Relaxed structures: VPt2Al4

A uniaxial stress strained VPt2Al4 along [1-100]. Positive strain is tensile. Indices refer to the conventional cell of the ordered crystal (R-3m). The atoms and the rest of the lattice relaxed, so that the only stress is the imposed one.

VPt2Al4 (R-3m), spin-polarized, not the ground state, relaxed in PBEsol:
{"group": "R-3m", "cell": {"a": 4.255, "c": 20.496}, "sites": [["Al", "6c", 0, 0, 0.13], ["Al", "6c", 0, 0, 0.3847], ["Pt", "6c", 0, 0, 0.2534], ["V", "3a", 0, 0, 0]]}

VPt2Al4 (R-3m), +1% uniaxial strain along [1-100], spin-polarized, not the ground state, relaxed in PBEsol:
{"group": "C2/m", "cell": {"a": 7.443, "b": 4.24, "c": 7.263, "beta": 110.12}, "sites": [["Al", "4i", 0.1157, 0.5, 0.8457], ["Al", "4i", 0.1287, 0, 0.3899], ["Pt", "4i", 0.2455, 0.5, 0.2395], ["V", "2a", 0, 0, 0]]}

VPt2Al4 (R-3m), +1% uniaxial strain along [1-100], spin-polarized, not the ground state, relaxed in r2SCAN:
{"group": "C2/m", "cell": {"a": 7.471, "b": 4.256, "c": 7.284, "beta": 110.13}, "sites": [["Al", "4i", 0.1155, 0.5, 0.8453], ["Al", "4i", 0.1289, 0, 0.39], ["Pt", "4i", 0.2461, 0.5, 0.2407], ["V", "2a", 0, 0, 0]]}

VPt2Al4 (R-3m), +2% uniaxial strain along [1-100], spin-polarized, not the ground state, relaxed in PBEsol:
{"group": "C2/m", "cell": {"a": 7.517, "b": 4.225, "c": 7.266, "beta": 110.45}, "sites": [["Al", "4i", 0.1162, 0.5, 0.8455], ["Al", "4i", 0.1275, 0, 0.3898], ["Pt", "4i", 0.2443, 0.5, 0.2393], ["V", "2a", 0, 0, 0]]}

VPt2Al4 (R-3m), +2% uniaxial strain along [1-100], spin-polarized, not the ground state, relaxed in r2SCAN:
{"group": "C2/m", "cell": {"a": 7.545, "b": 4.242, "c": 7.288, "beta": 110.44}, "sites": [["Al", "4i", 0.1159, 0.5, 0.8452], ["Al", "4i", 0.1279, 0, 0.39], ["Pt", "4i", 0.2452, 0.5, 0.2405], ["V", "2a", 0, 0, 0]]}

VPt2Al4 (R-3m), +3% uniaxial strain along [1-100], spin-polarized, not the ground state, relaxed in PBEsol:
{"group": "C2/m", "cell": {"a": 7.591, "b": 4.21, "c": 7.27, "beta": 110.77}, "sites": [["Al", "4i", 0.1167, 0.5, 0.8454], ["Al", "4i", 0.1264, 0, 0.3898], ["Pt", "4i", 0.2431, 0.5, 0.2391], ["V", "2a", 0, 0, 0]]}

VPt2Al4 (R-3m), +3% uniaxial strain along [1-100], spin-polarized, not the ground state, relaxed in r2SCAN:
{"group": "C2/m", "cell": {"a": 7.619, "b": 4.227, "c": 7.293, "beta": 110.75}, "sites": [["Al", "4i", 0.1163, 0.5, 0.8452], ["Al", "4i", 0.1269, 0, 0.39], ["Pt", "4i", 0.2444, 0.5, 0.2404], ["V", "2a", 0, 0, 0]]}

VPt2Al4 (R-3m), +3% uniaxial strain along [1-100], other dimensions held, spin-polarized, not the ground state, relaxed in PBEsol:
{"group": "C2/m", "cell": {"a": 7.591, "b": 4.255, "c": 7.285, "beta": 110.32}, "sites": [["Al", "4i", 0.1166, 0.5, 0.8459], ["Al", "4i", 0.1272, 0, 0.3896], ["Pt", "4i", 0.2436, 0.5, 0.2391], ["V", "2a", 0, 0, 0]]}

VPt2Al4 (R-3m), +3% uniaxial strain along [1-100], other dimensions held, spin-polarized, not the ground state, relaxed in r2SCAN:
{"group": "C2/m", "cell": {"a": 7.619, "b": 4.271, "c": 7.306, "beta": 110.34}, "sites": [["Al", "4i", 0.1163, 0.5, 0.8455], ["Al", "4i", 0.1276, 0, 0.3899], ["Pt", "4i", 0.2446, 0.5, 0.2403], ["V", "2a", 0, 0, 0]]}
